Relaxed surfaces of Y7HgS5 (Cmcm)

Miller indices refer to the conventional cell with roughly a = 3.9 Å, b = 13.0 Å, c = 23.6 Å. A slab's termination, or an adsorbate's site, needn't be the most stable one. Unless it was free, the lattice is the bulk crystal's, which may come from another functional.

A (130) slab (8 Hg, 40 S and 56 Y atoms), relaxed in r2SCAN:
104
Lattice="8.7589 0 0 0 23.5071 0 0 0 27.5717" pbc="T T F"
Hg 7.561 5.877 7.796
Y 1.825 5.877 8.031
S 2.546 3.255 8.229
S 2.546 8.498 8.229
Y 5.157 4.061 8.26
Y 5.157 7.693 8.26
S 6.122 1.603 8.799
S 6.122 10.151 8.799
Y 8.724 2.608 8.862
Y 8.724 9.146 8.862
Y 3.469 0.95 9.368
Y 3.469 10.804 9.368
S 0.84 11.763 9.358
S 0.84 23.497 9.358
S 4.338 13.401 9.787
S 4.338 21.859 9.787
Y 6.975 12.515 9.867
Y 6.975 22.746 9.867
Y 1.729 14.216 10.336
S 7.864 15.07 10.3
S 7.864 20.19 10.3
Y 1.729 21.045 10.336
Hg 5.035 5.877 10.635
Y 8.122 5.877 10.714
Y 5.237 15.786 10.787
Y 5.237 19.474 10.787
Y 2.564 4.076 11.01
Y 2.564 7.678 11.01
Hg 2.812 17.63 10.975
Y 8.526 17.63 11.095
S 8.696 3.294 11.408
S 8.696 8.46 11.408
Y 6.028 2.627 11.523
Y 6.028 9.127 11.523
S 3.458 1.669 11.914
S 3.458 10.085 11.914
Y 0.833 0.843 12.092
Y 0.833 10.91 12.092
S 6.953 0.042 12.38
S 6.953 11.711 12.38
Y 4.326 12.612 12.557
Y 4.326 22.649 12.557
S 1.684 13.39 12.854
S 1.684 21.871 12.854
Y 7.84 14.337 13.076
Y 7.84 20.924 13.076
S 5.22 15.043 13.377
S 5.22 20.217 13.377
Hg 2.324 5.877 13.514
Y 2.618 15.849 13.574
Y 2.618 19.412 13.574
Y 5.351 5.877 13.661
Y 5.906 17.63 13.911
Y 8.639 4.095 13.998
Y 8.639 7.658 13.998
Hg 0.174 17.63 14.058
S 6.038 3.29 14.194
S 6.038 8.464 14.194
Y 3.417 2.583 14.496
Y 3.417 9.171 14.496
S 0.814 1.636 14.718
S 0.814 10.117 14.718
Y 6.931 0.859 15.015
Y 6.931 10.895 15.015
S 4.304 11.796 15.191
S 4.304 23.465 15.191
Y 1.665 12.597 15.48
Y 1.665 22.664 15.48
S 7.8 13.422 15.658
S 7.8 21.838 15.658
Y 5.229 14.38 16.049
Y 5.229 20.88 16.049
S 2.561 15.048 16.164
S 2.561 20.213 16.164
Y 2.731 5.877 16.476
Hg 8.445 5.877 16.597
Y 8.693 15.829 16.562
Y 8.693 19.431 16.562
Y 6.021 4.033 16.785
Y 6.021 7.721 16.785
Y 3.135 17.63 16.858
Hg 6.222 17.63 16.937
Y 0.77 2.462 17.236
Y 0.77 9.291 17.236
S 3.393 3.317 17.272
S 3.393 8.437 17.272
Y 4.282 0.761 17.705
Y 4.282 10.992 17.705
S 6.919 1.648 17.785
S 6.919 10.106 17.785
S 1.658 0.01 18.214
S 1.658 11.744 18.214
Y 7.788 12.704 18.204
Y 7.788 22.557 18.204
Y 2.533 14.361 18.71
Y 2.533 20.899 18.71
S 5.136 13.356 18.772
S 5.136 21.904 18.772
S 8.712 15.009 19.343
Y 6.1 15.814 19.311
Y 6.1 19.447 19.311
S 8.712 20.252 19.343
Y 0.673 17.63 19.541
Hg 3.696 17.63 19.776

A (130) slab with S10Y14 beyond the crystal's formula (6 Hg, 40 S and 56 Y atoms), relaxed in r2SCAN:
102
Lattice="8.7589 0 0 0 23.5071 0 0 0 27.3329" pbc="T T F"
Y 4.468 5.877 7.908
S 5.196 3.241 8.098
S 5.196 8.513 8.098
Y 7.798 4.067 8.214
Y 7.798 7.687 8.214
S 0.025 1.577 8.639
S 0.025 10.177 8.639
Y 2.637 2.514 8.753
Y 2.637 9.24 8.753
Y 6.135 0.948 9.242
Y 6.135 10.805 9.242
S 3.503 11.796 9.272
S 3.503 23.464 9.272
Y 0.859 12.529 9.75
S 6.983 13.414 9.676
S 6.983 21.846 9.676
Y 0.859 22.731 9.75
Y 4.384 14.256 10.237
S 1.747 15.079 10.188
S 1.747 20.182 10.188
Y 4.384 21.005 10.237
Y 1.969 5.877 10.399
Hg 7.676 5.877 10.535
Y 7.88 15.794 10.694
Y 7.88 19.467 10.694
Y 5.186 4.07 10.872
Y 5.186 7.684 10.872
Hg 5.45 17.63 10.884
Y 2.404 17.63 11.002
S 2.567 3.295 11.264
S 2.567 8.458 11.264
Y 8.655 2.641 11.362
Y 8.655 9.112 11.362
S 6.093 1.662 11.791
S 6.093 10.092 11.791
Y 3.475 0.841 11.989
Y 3.475 10.913 11.989
S 0.832 0.04 12.254
S 0.832 11.713 12.254
Y 6.966 12.616 12.452
Y 6.966 22.644 12.452
S 4.329 13.4 12.738
S 4.329 21.861 12.738
Y 1.73 14.347 12.968
Y 1.73 20.914 12.968
S 7.866 15.042 13.286
S 7.866 20.219 13.286
Hg 4.97 5.877 13.362
Y 7.98 5.877 13.539
Y 5.259 15.852 13.49
Y 5.259 19.409 13.49
Y 2.524 4.098 13.843
Y 2.524 7.655 13.843
Y 8.561 17.63 13.794
S 8.676 3.288 14.047
S 8.676 8.465 14.047
Hg 2.812 17.63 13.971
Y 6.052 2.593 14.365
Y 6.052 9.16 14.365
S 3.453 1.646 14.595
S 3.453 10.107 14.595
Y 0.817 0.863 14.881
Y 0.817 10.891 14.881
S 6.95 11.794 15.079
S 6.95 23.467 15.079
Y 4.307 12.594 15.344
Y 4.307 22.666 15.344
S 1.689 13.415 15.542
S 1.689 21.845 15.542
Y 7.886 14.395 15.971
Y 7.886 20.866 15.971
S 5.216 15.049 16.069
S 5.216 20.212 16.069
Y 5.378 5.877 16.331
Hg 2.332 5.877 16.449
Y 2.596 15.823 16.461
Y 2.596 19.437 16.461
Y 8.661 4.04 16.639
Y 8.661 7.713 16.639
Hg 0.106 17.63 16.798
Y 5.813 17.63 16.933
Y 3.398 2.502 17.096
S 6.035 3.325 17.145
S 6.035 8.428 17.145
Y 3.398 9.251 17.096
Y 6.924 0.776 17.583
Y 6.924 10.978 17.583
S 0.799 1.661 17.657
S 0.799 10.093 17.657
S 4.28 0.043 18.061
S 4.28 11.711 18.061
Y 1.647 12.702 18.091
Y 1.647 22.559 18.091
Y 5.146 14.267 18.58
Y 5.146 20.993 18.58
S 7.757 13.33 18.694
S 7.757 21.931 18.694
Y 8.744 15.82 19.118
Y 8.744 19.44 19.118
S 2.586 14.995 19.234
S 2.586 20.266 19.234
Y 3.314 17.63 19.425

A (130) slab with Hg2 beyond the crystal's formula (10 Hg, 40 S and 56 Y atoms), relaxed in r2SCAN:
106
Lattice="8.7589 0 0 0 23.5071 0 0 0 27.5717" pbc="T T F"
Hg 7.555 5.877 7.79
Y 1.818 5.877 8.031
S 2.543 3.255 8.228
S 2.543 8.499 8.228
Y 5.151 4.061 8.257
Y 5.151 7.693 8.257
Hg 5.623 17.63 8.253
S 6.117 1.605 8.797
S 6.117 10.149 8.797
Y 8.722 2.603 8.86
Y 8.722 9.15 8.86
Y 3.465 0.947 9.367
Y 3.465 10.807 9.367
S 0.838 11.765 9.356
S 0.838 23.495 9.356
S 4.337 13.396 9.789
S 4.337 21.864 9.789
Y 6.972 12.513 9.856
Y 6.972 22.747 9.856
Y 1.734 14.211 10.34
S 7.873 15.05 10.321
S 7.873 20.211 10.321
Y 1.734 21.049 10.34
Hg 5.036 5.877 10.634
Y 8.121 5.877 10.707
Y 5.225 15.793 10.79
Y 5.225 19.468 10.79
Y 2.561 4.078 11.011
Y 2.561 7.675 11.011
Hg 2.78 17.63 10.993
Y 8.492 17.63 11.08
S 8.693 3.295 11.402
S 8.693 8.458 11.402
Y 6.024 2.632 11.52
Y 6.024 9.122 11.52
S 3.458 1.67 11.911
S 3.458 10.084 11.911
Y 0.833 0.846 12.087
Y 0.833 10.907 12.087
S 6.954 0.037 12.372
S 6.954 11.717 12.372
Y 4.328 12.61 12.559
Y 4.328 22.651 12.559
S 1.683 13.386 12.856
S 1.683 21.875 12.856
Y 7.84 14.346 13.083
Y 7.84 20.915 13.083
S 5.221 15.04 13.38
S 5.221 20.22 13.38
Hg 2.316 5.877 13.531
Y 2.621 15.841 13.58
Y 2.621 19.42 13.58
Y 5.346 5.877 13.663
Y 5.911 17.63 13.909
Y 8.636 4.088 13.991
Y 8.636 7.666 13.991
Hg 0.182 17.63 14.041
S 6.036 3.287 14.192
S 6.036 8.467 14.192
Y 3.417 2.592 14.489
Y 3.417 9.161 14.489
S 0.815 1.632 14.716
S 0.815 10.121 14.716
Y 6.929 0.857 15.013
Y 6.929 10.897 15.013
S 4.304 11.79 15.199
S 4.304 23.47 15.199
Y 1.666 12.6 15.485
Y 1.666 22.661 15.485
S 7.8 13.423 15.661
S 7.8 21.837 15.661
Y 5.233 14.385 16.051
Y 5.233 20.875 16.051
S 2.564 15.049 16.169
S 2.564 20.212 16.169
Y 2.765 5.877 16.492
Hg 8.478 5.877 16.579
Y 8.696 15.832 16.561
Y 8.696 19.429 16.561
Y 6.033 4.039 16.782
Y 6.033 7.714 16.782
Y 3.136 17.63 16.865
Hg 6.221 17.63 16.938
Y 0.764 2.458 17.232
Y 0.764 9.296 17.232
S 3.384 3.296 17.251
S 3.384 8.457 17.251
Y 4.285 0.76 17.715
Y 4.285 10.994 17.715
S 6.92 1.643 17.783
S 6.92 10.111 17.783
S 1.66 0.012 18.215
S 1.66 11.742 18.215
Y 7.792 12.701 18.205
Y 7.792 22.56 18.205
Y 2.535 14.357 18.711
Y 2.535 20.904 18.711
S 5.14 13.358 18.775
S 5.14 21.902 18.775
Hg 5.634 5.877 19.319
S 8.715 15.008 19.344
Y 6.107 15.814 19.315
Y 6.107 19.446 19.315
S 8.715 20.252 19.344
Y 0.68 17.63 19.54
Hg 3.703 17.63 19.781

A (130) slab with HgS3Y7 beyond the crystal's formula (8 Hg, 38 S and 56 Y atoms), relaxed in r2SCAN:
102
Lattice="8.7589 0 0 0 23.5071 0 0 0 27.5717" pbc="T T F"
Hg 7.579 5.829 7.802
Y 1.858 5.859 8.061
S 2.571 8.475 8.24
S 2.577 3.249 8.281
Y 5.23 3.959 8.319
Y 5.186 7.652 8.278
S 6.132 10.125 8.815
Y 8.744 2.636 8.878
Y 8.743 9.124 8.874
S 0.797 0.013 9.357
Y 3.386 0.907 9.39
Y 3.477 10.787 9.375
S 0.849 11.75 9.361
S 4.343 13.387 9.786
S 4.334 21.886 9.762
Y 6.984 12.505 9.865
Y 6.947 22.78 9.859
Y 1.73 14.214 10.329
S 7.867 15.068 10.288
S 7.838 20.231 10.289
Y 1.711 21.07 10.309
Hg 5.04 5.858 10.64
Y 8.134 5.87 10.727
Y 5.239 15.784 10.772
Y 5.216 19.489 10.753
Hg 2.805 17.614 10.938
Y 2.575 4.072 11.046
Y 2.574 7.668 11.031
Y 8.52 17.651 11.063
S 8.71 3.309 11.445
S 8.705 8.453 11.422
Y 6.037 9.111 11.542
Y 6.043 2.61 11.562
S 3.447 1.67 11.937
S 3.467 10.081 11.921
Y 0.827 0.851 12.09
Y 0.839 10.904 12.099
S 6.954 0.035 12.397
S 6.956 11.71 12.376
Y 4.332 22.658 12.549
Y 4.328 12.612 12.563
S 1.684 13.391 12.845
S 1.677 21.874 12.84
Y 7.84 14.346 13.07
Y 7.82 20.947 13.052
S 5.217 15.047 13.36
S 5.21 20.214 13.359
Hg 2.33 5.882 13.545
Y 2.603 19.412 13.532
Y 2.617 15.851 13.561
Y 5.354 5.876 13.676
Y 5.903 17.631 13.896
Y 8.654 4.095 14.04
Y 8.64 7.656 14.011
Hg 0.168 17.625 14.026
S 6.048 3.293 14.213
S 6.04 8.46 14.212
Y 3.437 2.56 14.52
Y 3.417 9.161 14.502
S 0.821 1.633 14.732
S 0.815 10.116 14.727
Y 6.925 0.849 15.023
Y 6.929 10.895 15.009
S 4.301 11.797 15.195
S 4.303 23.472 15.175
Y 1.66 12.603 15.472
Y 1.671 22.656 15.482
S 7.81 21.837 15.635
S 7.79 13.426 15.65
Y 5.22 14.396 16.03
Y 5.215 20.897 16.01
S 2.552 15.054 16.149
S 2.548 20.198 16.126
Y 2.738 5.856 16.509
Y 8.683 15.839 16.54
Y 8.683 19.435 16.526
Hg 8.453 5.893 16.633
Y 6.042 4.018 16.819
Y 6.018 7.723 16.8
Y 3.124 17.637 16.844
Hg 6.217 17.649 16.932
Y 0.768 9.294 17.243
Y 0.787 2.437 17.263
S 3.419 3.276 17.283
S 3.39 8.439 17.284
Y 4.31 0.727 17.713
Y 4.273 11.002 17.707
S 6.923 1.622 17.81
S 6.914 10.12 17.786
S 1.65 11.757 18.21
Y 7.78 12.72 18.197
Y 7.871 22.6 18.181
S 1.702 23.494 18.215
Y 2.514 14.383 18.698
Y 2.513 20.871 18.694
S 5.125 13.382 18.757
S 8.686 15.032 19.332
Y 6.071 15.855 19.294
Y 6.027 19.548 19.252
S 8.68 20.259 19.291
Y 0.641 17.648 19.51
Hg 3.678 17.678 19.77

A (130) slab with HgS5Y5 beyond the crystal's formula (8 Hg, 40 S and 54 Y atoms), relaxed in r2SCAN:
102
Lattice="8.7589 0 0 0 23.5071 0 0 0 27.5717" pbc="T T F"
Hg 7.697 5.809 7.945
Y 1.914 5.799 8.096
S 2.616 8.447 8.195
S 2.42 3.196 8.335
Y 5.25 7.657 8.428
Y 8.569 2.638 8.841
S 6.166 10.143 8.792
S 6.05 1.6 8.903
Y 0.016 9.121 8.875
Y 3.43 0.898 9.33
S 0.787 0.009 9.361
Y 3.505 10.768 9.362
S 0.871 11.746 9.363
S 4.356 13.381 9.785
S 4.319 21.847 9.779
Y 7.002 12.507 9.859
Y 6.948 22.721 9.885
Y 1.743 14.217 10.333
S 7.872 15.069 10.289
S 7.848 20.176 10.315
Y 1.702 21.041 10.344
Hg 5.03 5.674 10.599
Y 8.096 5.927 10.828
Y 5.241 15.783 10.786
Y 5.224 19.47 10.786
Hg 2.807 17.621 10.947
Y 2.505 4.085 11.037
Y 2.624 7.671 10.997
Y 8.527 17.629 11.102
S 8.653 3.293 11.397
S 8.75 8.479 11.438
Y 6.062 9.159 11.523
Y 6.014 2.607 11.552
S 3.438 1.675 11.856
S 3.473 10.094 11.926
Y 0.821 0.834 12.089
Y 0.85 10.921 12.097
S 6.932 0.033 12.395
S 6.964 11.72 12.38
Y 4.296 22.656 12.527
Y 4.334 12.622 12.563
S 1.685 13.392 12.851
S 1.676 21.863 12.86
Y 7.839 14.343 13.066
Y 7.845 20.945 13.093
S 5.227 15.051 13.379
S 5.223 20.225 13.372
Hg 2.308 5.892 13.511
Y 2.632 15.847 13.541
Y 5.348 5.874 13.625
Y 2.623 19.408 13.552
Y 5.909 17.633 13.947
Y 8.634 4.099 14.02
Y 8.625 7.66 14.031
Hg 0.19 17.615 14.061
S 6.035 3.282 14.2
S 6.03 8.456 14.192
Y 3.413 2.562 14.479
Y 3.419 9.164 14.506
S 0.822 1.644 14.711
S 0.814 10.115 14.72
Y 6.962 0.851 15.045
Y 6.923 10.885 15.009
S 4.293 11.787 15.192
S 4.325 23.474 15.177
Y 1.649 12.586 15.475
Y 1.678 22.673 15.483
S 7.784 13.413 15.646
S 7.819 21.832 15.715
Y 5.195 14.348 16.049
Y 5.243 20.9 16.02
S 2.507 15.028 16.133
S 2.604 20.214 16.175
Y 2.731 5.878 16.47
Y 8.752 19.422 16.535
Hg 8.45 5.887 16.624
Y 8.634 15.836 16.575
Y 3.161 17.58 16.744
Y 6.034 4.037 16.786
Y 6.016 7.724 16.785
Hg 6.227 17.834 16.972
Y 0.797 2.466 17.228
Y 0.756 9.29 17.239
S 3.409 3.331 17.257
S 3.385 8.438 17.283
Y 4.31 0.786 17.687
Y 4.255 11 17.713
S 6.938 1.66 17.792
S 6.901 10.126 17.787
S 1.628 11.761 18.209
Y 7.752 12.739 18.21
Y 7.827 22.609 18.242
S 1.712 23.498 18.211
Y 2.483 14.386 18.697
Y 2.688 20.869 18.731
S 5.207 21.907 18.669
S 5.092 13.364 18.779
Y 6.007 15.85 19.143
S 0.078 20.311 19.236
S 8.641 15.06 19.377
Y 0.584 17.708 19.476
Hg 3.561 17.698 19.627

A (130) slab with HgS5Y5 beyond the crystal's formula (8 Hg, 40 S and 54 Y atoms), relaxed in r2SCAN:
102
Lattice="8.7589 0 0 0 23.5071 0 0 0 27.5717" pbc="T T F"
Hg 7.566 5.806 7.79
Y 1.829 5.843 8.033
S 2.543 3.226 8.212
Y 5.147 4.026 8.248
Y 5.17 7.627 8.292
S 2.56 8.449 8.28
S 6.122 1.576 8.789
Y 8.724 2.569 8.826
S 6.115 10.098 8.829
Y 8.708 9.061 8.872
Y 3.471 0.932 9.364
Y 3.443 10.799 9.37
S 0.813 11.597 9.356
S 0.858 23.474 9.351
Y 7.037 12.473 9.831
S 4.362 21.858 9.815
S 4.42 13.303 9.866
Y 7.001 22.736 9.859
S 7.895 20.172 10.303
S 7.687 15.062 10.374
Y 1.76 21.028 10.351
Hg 5.034 5.83 10.657
Y 8.107 5.858 10.714
Y 5.078 15.778 10.709
Y 5.28 19.486 10.797
Y 2.555 4.047 10.999
Y 8.505 17.566 11.041
Y 2.565 7.621 11.06
Hg 2.795 17.86 11.099
S 8.689 3.268 11.357
S 8.72 8.431 11.438
Y 6.031 2.611 11.511
Y 6.072 9.147 11.557
S 3.459 1.662 11.909
S 3.453 10.05 11.899
Y 0.838 0.837 12.078
Y 0.845 10.907 12.073
S 6.965 0.024 12.367
S 6.96 11.71 12.353
Y 4.291 12.553 12.574
Y 4.339 22.671 12.584
S 1.683 13.391 12.814
S 1.696 21.88 12.861
Y 7.829 14.276 13.063
Y 7.86 20.902 13.091
S 5.172 15.038 13.305
S 5.229 20.237 13.391
Y 2.547 15.855 13.527
Hg 2.369 5.817 13.573
Y 5.402 5.875 13.678
Y 2.618 19.439 13.65
Y 8.64 4.068 13.922
Y 5.856 17.632 13.893
Y 8.71 7.652 14.045
Hg 0.129 17.69 13.999
S 6.028 3.27 14.181
S 6.086 8.469 14.266
Y 3.397 2.605 14.481
Y 3.428 9.231 14.509
S 0.803 1.627 14.711
S 0.816 10.116 14.758
Y 6.918 0.836 14.988
Y 6.966 10.954 14.998
S 4.297 11.798 15.219
S 4.292 23.483 15.204
Y 1.653 12.6 15.499
Y 1.661 22.67 15.494
S 7.805 13.457 15.673
S 7.799 21.845 15.663
Y 5.185 14.36 16.015
S 2.538 15.076 16.134
Y 5.226 20.897 16.06
S 2.568 20.239 16.215
Hg 8.462 5.647 16.473
Y 2.752 5.941 16.531
Y 8.692 15.886 16.512
Y 8.702 19.461 16.573
Y 5.977 4.021 16.774
Y 6.18 7.729 16.863
Y 3.15 17.65 16.858
Hg 6.223 17.677 16.914
Y 0.738 2.479 17.221
S 3.57 8.445 17.197
S 3.363 3.335 17.269
Y 4.256 0.771 17.713
S 6.837 10.204 17.705
Y 4.22 11.034 17.741
S 6.895 1.649 17.757
S 1.641 0.033 18.221
S 1.685 11.91 18.216
Y 7.814 12.708 18.201
Y 7.786 22.575 18.207
S 5.142 13.409 18.742
Y 2.549 14.446 18.7
Y 2.533 20.938 18.746
S 5.135 21.931 18.783
S 8.698 15.058 19.292
Y 6.088 15.88 19.28
Y 6.11 19.481 19.324
S 8.714 20.281 19.36
Y 0.67 17.664 19.538
Hg 3.691 17.701 19.781
